Relaxed structures: amorphous W45Mo28B27

A learned potential made each cell by melting and quenching, and DFT then relaxed it at 0 K.

A cell of the glass, with its volume free (B26Mo27W44), relaxed in r2SCAN:
97
Lattice="10.9375 0 0 0 10.9375 0 0 0 10.9375" pbc="T T T"
W 2.024 5.151 0.092
B 2.601 2.085 0.208
Mo 7.763 5.671 0.199
W 9.384 0.593 0.47
W 4.961 5.173 0.601
W 7.138 2.909 0.697
W 1.182 0.396 0.847
W 8.514 8.506 0.831
B 3.429 3.52 0.887
W 6.782 10.772 0.926
W 9.665 3.522 1.336
Mo 6.083 7.903 1.605
B 0.531 4.9 1.669
Mo 2.678 9.296 1.862
Mo 3.748 0.853 2.027
B 5.84 1.419 2.021
W 1.667 2.845 2.107
W 1.231 7.04 2.12
Mo 10.622 9.372 2.325
B 4.96 9.752 2.315
Mo 9.589 6.001 2.425
B 8.56 10.378 2.432
W 5.011 3.309 2.622
W 2.982 5.133 2.626
Mo 7.116 5.007 2.679
Mo 10.236 1.481 2.836
W 7.677 1.899 3.058
Mo 4.008 7.528 3.283
W 8.309 8.006 3.547
W 1.546 0.166 3.609
B 6.39 6.876 3.716
B 10.643 7.434 3.729
Mo 6.764 10.353 3.839
W 0.575 4.39 3.916
B 5.165 1.397 3.992
Mo 1.543 8.455 4.411
W 3.874 10.258 4.396
W 9.042 3.918 4.495
W 9.868 10.338 4.507
W 3.155 2.67 4.607
B 9.775 6.142 4.602
W 4.865 5.575 4.739
W 6.205 3.348 4.987
B 6.519 1.204 5.096
W 0.435 1.783 5.233
Mo 8.662 1.598 5.538
Mo 2.399 5.702 5.466
Mo 7.748 5.943 5.538
W 6.118 8.254 5.451
B 8.177 9.226 5.536
B 2.568 0.712 5.666
W 10.076 7.972 5.84
B 1.462 3.67 5.896
B 5.017 10.016 6.196
W 3.642 8.11 6.279
W 1.244 9.981 6.441
Mo 10.877 5.477 6.478
W 4.736 1.295 6.59
B 1.372 7.61 6.67
Mo 7.075 10.77 6.802
W 4.191 3.997 6.999
B 3.422 10.439 7.04
W 9.7 10.551 7.244
Mo 10.198 3.012 7.261
Mo 7.118 3.155 7.306
Mo 1.942 1.989 7.401
B 1.86 4.234 7.441
W 5.686 6.259 7.386
W 7.884 8.15 7.55
B 8.487 1.484 7.9
W 2.492 6.18 8.176
Mo 5.344 9.454 8.249
W 8.475 5.645 8.357
Mo 10.704 7.846 8.371
B 4.987 2.438 8.518
W 2.435 8.861 8.607
B 4.247 7.492 8.679
B 9.749 1.154 9.049
Mo 0.263 4.817 9.025
W 0.583 10.778 9.142
Mo 3.319 0.607 9.317
W 6.625 1.034 9.299
Mo 3.144 3.561 9.413
W 6.102 4.284 9.377
B 4.383 5.816 9.39
W 8.517 9.832 9.472
W 8.795 3.176 9.597
B 8.654 7.508 9.683
B 1.256 6.941 9.841
Mo 6.242 7.373 9.85
W 0.558 2.393 10.157
B 2.371 9.821 10.582
W 4.638 9.769 10.789
Mo 4.895 2.049 10.882
Mo 10.261 6.229 10.885
W 3.324 7.39 10.867
W 0.339 8.787 10.896

A cell of the glass, with its volume free (B28Mo29W46), relaxed in r2SCAN:
103
Lattice="11.1304 0 0 0 11.1304 0 0 0 11.1304" pbc="T T T"
Mo 0.653 10.729 0.405
Mo 10.86 8.127 0.54
B 8.568 8.436 0.522
B 10.033 2.894 0.648
Mo 4.823 9.827 0.594
Mo 6.171 4.632 0.741
W 5.93 1.593 0.862
W 3.406 3.282 0.886
W 1.654 6.408 1.392
W 4.24 7.299 1.442
W 7.198 10.272 1.366
Mo 6.848 7.462 1.587
W 9.537 0.92 1.773
B 8.124 5.33 1.828
W 3.147 0.647 1.925
Mo 0.852 2.085 1.896
W 10.485 4.616 1.87
W 2.335 9.175 1.875
Mo 8.115 3.056 2.03
B 1.69 4.242 2.175
W 9.511 6.967 2.421
Mo 9.402 9.564 2.538
B 5.306 0.41 2.551
W 3.817 5.237 2.885
Mo 5.326 2.784 3.007
W 4.884 9.505 3.304
Mo 0.564 8.096 3.42
W 6.613 5.237 3.5
B 5.394 7.184 3.503
W 7.226 0.764 3.746
B 2.004 1.071 3.807
W 0.178 11.028 3.787
Mo 2.737 3.104 3.883
W 7.43 8.491 3.867
B 7.366 3.095 4.042
W 0.85 5.518 3.978
W 9.116 4.678 4.118
B 9.429 1.04 4.152
W 11.11 2.813 4.432
Mo 3.206 7.605 4.407
Mo 4.411 0.768 4.702
W 2.344 9.988 4.827
B 2.927 5.49 4.989
B 5.525 8.216 4.958
Mo 9.379 7.278 5.071
B 10.794 9.131 5.14
B 6.437 10.048 5.055
B 4.035 4.25 5.317
W 8.882 10.357 5.47
W 5.85 2.981 5.614
B 10.415 0.974 5.695
W 5.298 6.127 5.684
W 8.669 2.452 5.797
Mo 1.902 1.368 6.045
B 3.63 2.718 6.05
Mo 7.699 5.134 6.347
Mo 0.66 7.376 6.258
W 4.654 9.592 6.381
W 1.82 4.254 6.468
Mo 10.442 4.918 6.532
B 3.024 6.409 6.582
Mo 6.692 0.336 6.684
W 6.989 8.031 6.701
B 10.038 8.665 6.731
Mo 0.312 10.439 6.861
B 2.831 10.74 7.063
W 0.042 2.385 7.405
W 2.43 8.587 7.509
W 4.372 1.325 7.662
W 4.318 4.404 7.656
Mo 6.97 2.854 7.985
W 9.056 6.96 8.007
W 9.07 1.078 8.131
B 6.261 9.661 8.063
W 8.63 9.694 8.169
W 4.553 7.229 8.27
B 0.477 4.263 8.605
Mo 1.956 5.993 8.571
Mo 6.59 5.695 8.723
W 9.291 4.018 8.798
Mo 0.063 8.679 8.938
W 1.832 0.149 9.004
W 2.403 2.934 9.011
B 10.699 10.87 9.014
W 4.258 9.845 9.122
Mo 6.564 0.263 9.608
W 5.268 3.19 9.83
W 10.852 6.128 9.914
Mo 6.888 8.446 9.897
B 7.4 4.13 10.004
B 9.232 8.134 10.003
W 10.89 1.705 10.175
Mo 3.945 1.017 10.411
Mo 3.798 5.544 10.434
B 4.656 7.902 10.401
W 2.394 8.245 10.354
W 8.166 2.167 10.614
W 9.195 10.43 10.661
Mo 8.387 6.102 10.791
B 5.828 6.637 10.8
B 1.874 1.762 11.026
W 0.967 4.035 10.994
B 2.775 10.351 10.997

A cell of the glass, with its volume free (B26Mo27W44), relaxed in r2SCAN:
97
Lattice="10.9287 0 0 0 10.9287 0 0 0 10.9287" pbc="T T T"
W 1.372 9.608 0.047
W 9.413 9.814 0.157
Mo 1.562 3.019 0.313
Mo 4.287 9.845 0.33
B 4.629 7.588 0.622
B 5.216 0.934 0.864
Mo 9.777 3.328 0.924
Mo 4.491 3.36 0.942
W 2.431 5.584 0.859
W 10.914 7.338 1.101
Mo 8.893 5.81 1.432
W 0.188 0.652 1.476
B 6.707 6.443 1.547
Mo 6.897 10.455 1.708
W 3.042 1.354 1.771
W 2.804 8.196 1.771
Mo 6.968 4.07 1.865
W 8.499 1.464 2.081
B 2.025 10.259 2.275
W 4.528 5.873 2.407
Mo 5.596 8.283 2.38
W 0.312 4.768 2.547
Mo 8.298 8.245 2.544
B 9.188 10.335 2.562
B 0.703 2.433 2.729
W 5.885 1.803 2.88
W 0.165 9.179 2.916
W 2.724 3.696 3.073
Mo 4.184 10.39 3.09
B 5.14 3.877 3.4
W 1.723 6.695 3.557
W 6.947 5.847 3.725
W 9.048 3.672 3.814
B 2.276 9.23 3.859
W 9.79 6.67 3.967
Mo 1.714 0.648 4.15
W 10.021 0.977 4.215
W 4.022 7.838 4.549
W 6.368 9.294 4.602
B 5.295 0.392 4.721
Mo 7.467 0.85 4.787
B 1.875 4.867 4.803
B 7.969 7.743 4.782
W 4.001 2.153 4.855
W 4.255 5.184 5.048
Mo 9.407 9.46 5.033
W 0.829 2.903 5.119
Mo 6.564 3.707 5.432
B 8.458 5.142 5.452
Mo 0.985 8.361 5.673
B 2.05 6.339 5.783
W 10.757 5.198 5.912
Mo 3.306 10.088 5.921
Mo 6.426 6.709 6.098
B 9.064 0.283 6.418
W 9.092 2.649 6.431
B 5.327 8.669 6.526
W 0.31 0.59 6.715
W 9.168 7.208 6.716
B 4.651 3.114 6.812
Mo 5.356 0.763 6.949
W 2.609 4.41 6.856
B 7.543 1.001 6.957
W 7.462 9.553 7.045
Mo 3.67 7.247 7.12
W 2.603 1.809 7.156
W 8.035 4.982 7.618
W 5.214 5.001 7.956
Mo 1.004 6.695 8.028
B 3.445 0.107 8.057
Mo 6.641 2.681 8.142
Mo 0.57 3.497 8.066
W 10.224 9.307 8.05
W 1.91 9.317 8.16
B 10.14 5.382 8.256
Mo 6.532 7.427 8.505
W 4.736 9.466 8.557
W 8.831 0.606 8.723
B 8.195 9.203 9.213
W 9.342 3.118 9.31
W 0.435 0.899 9.438
W 3.135 4.016 9.436
W 9.23 7.096 9.546
B 2.791 10.668 9.631
Mo 3.575 7.307 9.695
W 4.18 1.505 9.786
B 5.432 3.566 9.811
B 0.197 8.168 9.81
W 6.581 10.691 9.902
Mo 7.543 4.835 10.161
W 0.161 5.149 10.371
B 1.539 7.193 10.405
B 2.135 0.838 10.818
B 9.462 1.268 10.814
Mo 5.237 5.632 10.76
Mo 7.027 2.133 10.873
W 7.001 8.044 10.913

A cell of the glass, with its volume free (B28Mo29W46), relaxed in r2SCAN:
103
Lattice="11.1543 0 0 0 11.1543 0 0 0 11.1543" pbc="T T T"
W 10.162 5.913 0.031
B 1.342 5.888 0.054
Mo 4.094 9.456 0.104
B 4.179 0.719 0.161
B 7.513 0.958 0.392
B 8.212 2.612 0.418
W 5.672 5.448 0.35
Mo 9.819 0.911 0.572
W 5.75 2.554 0.605
B 0.864 1.037 0.699
W 2.71 2.323 0.778
B 7.322 3.956 1.159
W 9.125 8.182 1.178
B 2.19 9.193 1.166
W 3.254 7.054 1.329
W 0.569 7.723 1.278
W 6.386 8.177 1.302
Mo 5.891 10.922 1.378
W 7.789 6.023 1.932
Mo 2.725 0.089 2.007
Mo 9.44 3.871 1.954
W 0.192 10.38 1.971
Mo 8.36 10.397 2.043
W 1.222 4.954 2.137
W 3.787 4.072 2.421
B 5.188 6.175 2.378
W 7.656 1.91 2.549
Mo 0.377 2.207 2.559
W 4.932 1.482 3.09
Mo 10.259 6.396 3.148
B 2.699 2.059 3.24
W 6.258 4.207 3.229
B 1.506 6.896 3.166
W 4.917 9.325 3.213
Mo 2.258 8.949 3.393
B 10.774 4.196 3.766
W 8.103 8.266 3.929
Mo 9.744 0.243 4.011
Mo 3.474 6.11 4.014
Mo 10.751 8.854 4.015
W 5.958 6.957 4.308
W 6.883 10.978 4.269
W 1.127 0.713 4.568
Mo 1.642 3.589 4.576
W 8.355 5.196 4.627
Mo 3.622 10.853 4.946
B 3.903 8.378 5.003
W 9.772 2.652 5.123
W 4.085 2.926 5.138
B 5.355 0.971 5.313
Mo 6.953 2.467 5.33
W 1.616 7.312 5.483
B 1.433 9.637 5.465
B 10.957 10.351 5.723
B 8.457 0.784 5.771
W 5.738 4.808 6.045
W 9.82 6.994 5.976
Mo 5.81 9.337 6.068
W 8.805 9.612 6.136
W 11.135 4.696 6.218
B 0.442 2.203 6.278
Mo 2.876 5.086 6.69
Mo 4.465 7.068 6.736
W 7.256 7.081 6.894
Mo 1.522 0.102 7.114
B 8.467 2.116 7.088
W 8.295 4.465 7.211
W 3.076 9.226 7.185
W 4.436 0.984 7.277
B 0.599 6.522 7.326
W 0.119 8.801 7.339
Mo 7.09 0.186 7.426
Mo 10.102 0.569 7.353
W 2.163 2.687 7.5
B 4.382 3.44 7.45
B 2.179 7.134 7.631
B 9.02 8.209 7.925
B 7.515 9.124 8.049
W 10.384 3.207 8.145
W 6.504 2.859 8.262
Mo 9.859 6.239 8.564
Mo 5.554 5.19 8.732
B 3.3 4.378 8.758
W 5.378 9.157 8.831
W 1.176 5.066 8.993
W 3.057 0.185 9.319
Mo 3.666 6.885 9.336
B 3.006 9.154 9.409
Mo 8.492 1.703 9.495
Mo 0.452 1.369 9.556
Mo 4.259 2.544 9.582
B 9.924 11.016 9.643
B 2.057 3.069 9.724
W 1.22 7.653 9.681
W 5.893 0.486 9.846
W 7.582 7.253 9.819
Mo 10.072 8.774 9.96
W 8.137 4.459 10.212
W 7.899 10.121 10.317
B 5.389 7.598 10.596
Mo 1.102 10.234 10.594
W 3.223 4.678 10.968
W 0.328 3.495 11.142

A cell of the glass, with its volume free (B26Mo27W44), relaxed in r2SCAN:
97
Lattice="10.9446 0 0 0 10.9446 0 0 0 10.9446" pbc="T T T"
Mo 2.015 4.205 0.056
W 0.917 6.686 0.115
B 0.101 3.09 0.314
B 3.056 6.185 0.634
W 1.256 1.134 0.752
W 1.309 9.26 0.802
W 9.845 10.436 0.879
W 4.835 4.848 0.997
B 7.453 9.392 1.219
W 3.771 10.865 1.163
W 6.608 7.243 1.316
B 5.959 10.905 1.442
W 9.265 2.387 1.504
Mo 6.04 2.166 1.651
Mo 10.551 5.015 1.738
B 0.93 3.11 1.877
W 9.48 7.931 1.884
W 7.539 4.575 1.987
W 3.155 2.53 2.31
W 3.185 7.777 2.356
W 2.227 5.186 2.57
Mo 7.773 0.084 2.722
W 5.429 9.143 2.67
B 10.938 9.572 2.785
B 7.629 8.761 2.866
B 1.346 1.62 3.133
B 6.03 5.637 3.056
W 2.206 10.431 3.183
Mo 10.341 0.772 3.259
B 9.178 3.918 3.284
W 0.829 7.558 3.379
W 5.048 0.703 3.679
W 5.068 3.668 3.715
W 0.45 3.463 4.078
Mo 7.723 2.171 4.244
Mo 4.214 6.191 4.173
W 9.662 5.924 4.254
Mo 7.094 7.205 4.311
B 2.804 4.027 4.499
W 9.3 8.802 4.497
B 9.045 0.099 5.021
Mo 2.954 1.754 4.998
B 9.256 3.675 4.979
Mo 7.2 4.729 5.036
Mo 6.984 10.066 4.985
Mo 0.481 10.19 5.092
W 4.824 8.628 5.179
B 3.111 10.499 5.221
W 1.585 5.715 5.42
W 2.315 8.425 5.589
W 10.121 1.832 5.912
Mo 5.739 2.296 6.022
B 3.654 6.746 6.287
B 8.512 6.675 6.328
Mo 4.046 4.399 6.417
Mo 10.885 7.609 6.364
W 1.499 3.161 6.695
W 10.031 4.828 6.664
W 7.71 0.671 6.832
W 4.751 10.739 6.77
Mo 5.829 6.513 6.854
B 6.307 4.274 6.981
W 9.831 10.065 7.215
B 2.258 6.946 7.312
Mo 7.466 8.56 7.294
W 1.884 10.904 7.272
Mo 8.145 3.081 7.651
B 0.006 1.171 7.835
W 3.668 2.061 7.758
B 10.475 2.897 7.918
W 4.025 8.457 7.917
Mo 1.129 5.341 8.295
W 7.753 5.53 8.373
B 2.996 3.942 8.727
W 9.907 7.182 8.677
Mo 5.835 1.337 8.818
W 1.43 8.381 8.806
B 7.671 10.527 8.779
B 7.917 1.377 8.992
Mo 5.373 4.248 8.979
W 1.377 2.296 9.249
W 3.419 6.109 9.288
Mo 0.134 10.498 9.465
Mo 5.956 7.094 9.64
Mo 3.055 10.862 9.57
Mo 10.092 4.39 9.686
W 5.596 9.755 9.708
Mo 9.795 1.729 9.86
W 8.183 8.786 10.122
W 7.373 3.266 10.504
W 4.013 2.495 10.597
B 10.394 8.416 10.593
B 6.679 5.342 10.762
W 3.671 8.251 10.811
Mo 7.603 0.47 10.942
B 5.371 0.741 10.904
W 8.744 6.186 10.939

A cell of the glass, with its volume free (B28Mo29W46), relaxed in r2SCAN:
103
Lattice="11.147 0 0 0 11.147 0 0 0 11.147" pbc="T T T"
Mo 6.356 3.501 0.264
B 10.875 9.165 0.318
Mo 1.314 10.838 0.266
W 9.551 11.109 0.347
Mo 6.794 0.831 0.354
B 4.791 1.905 0.501
B 1.909 4.191 0.602
W 4.618 8.033 0.564
W 6.893 9.39 0.638
Mo 6.241 5.88 0.708
Mo 10.736 4.335 1.034
W 10.703 7.176 1.271
W 4.453 10.753 1.335
W 2.735 1.819 1.381
B 9.039 9.161 1.604
W 8.592 2.303 1.762
Mo 4.045 4.035 1.863
W 2.396 8.799 1.891
W 1.903 6.114 2.139
Mo 8.841 5.573 2.242
Mo 0.042 1.415 2.31
B 2.109 10.98 2.378
W 7.184 7.559 2.473
Mo 11.023 9.913 2.486
W 5.703 1.933 2.661
W 7.664 10.799 2.693
W 4.6 6.261 2.947
W 1.369 3.646 2.959
B 3.559 0.66 3.116
W 6.845 4.344 3.131
B 0.655 7.916 3.139
W 4.978 8.84 3.329
B 1.92 1.243 3.523
W 9.285 8.246 3.689
W 9.953 3.421 3.896
B 7.909 2.29 3.973
B 4.864 4.018 3.982
W 10.963 6.055 4.067
B 0.623 0.117 4.331
Mo 9.624 0.394 4.362
W 5.221 11.14 4.442
Mo 3.566 2.347 4.482
Mo 2.458 7.638 4.519
W 2.612 10.373 4.601
B 7.377 0.728 4.821
Mo 2.851 4.953 4.765
B 0.705 4.373 5.147
B 4.428 6.806 5.107
W 6.689 7.053 5.115
Mo 7.385 9.566 5.056
W 0.141 9.03 5.157
Mo 8.206 4.612 5.341
W 0.981 2.194 5.386
Mo 6.128 2.479 5.425
Mo 5.524 4.956 5.975
Mo 9.324 7.249 6.141
Mo 4.64 8.835 6.052
Mo 8.892 1.894 6.226
W 0.798 6.457 6.562
B 1.693 4.25 6.737
W 3.706 0.564 6.845
W 10.344 4.318 6.85
W 0.64 11.12 6.762
W 9.244 10.151 6.921
W 6.504 0.277 6.98
W 3.373 6.213 7.083
Mo 2.02 8.763 7.21
B 10.814 2.132 7.257
W 3.714 3.346 7.387
B 10.807 8.37 7.352
B 5.628 6.838 7.498
Mo 6.928 8.71 7.481
W 7.345 3.401 7.789
W 7.821 6.04 7.795
B 4.125 9.799 7.849
B 8.124 1.229 8.279
Mo 1.591 2.164 8.272
B 9.067 8.338 8.321
B 10.65 3.127 8.837
B 9.346 4.386 8.826
W 10.452 6.561 8.899
W 10.333 0.827 8.957
B 3.646 1.373 8.996
Mo 5.575 5.012 9.044
B 3.47 5.107 8.993
W 4.072 7.937 8.975
W 2.365 10.603 9.049
W 1.36 4.824 9.088
W 5.877 1.786 9.214
W 10.902 9.476 9.248
W 7.931 10.465 9.38
Mo 6.566 7.573 9.73
W 5.083 10.41 9.712
Mo 8.735 2.645 10.186
B 2.386 1.312 10.258
W 3.526 3.22 10.258
W 1.632 7.928 10.503
W 8.514 5.351 10.633
Mo 8.947 8.143 10.687
Mo 0.498 2.392 10.844
B 3.218 9.581 10.888
B 0.971 5.86 11.11
Mo 3.391 5.886 11.074
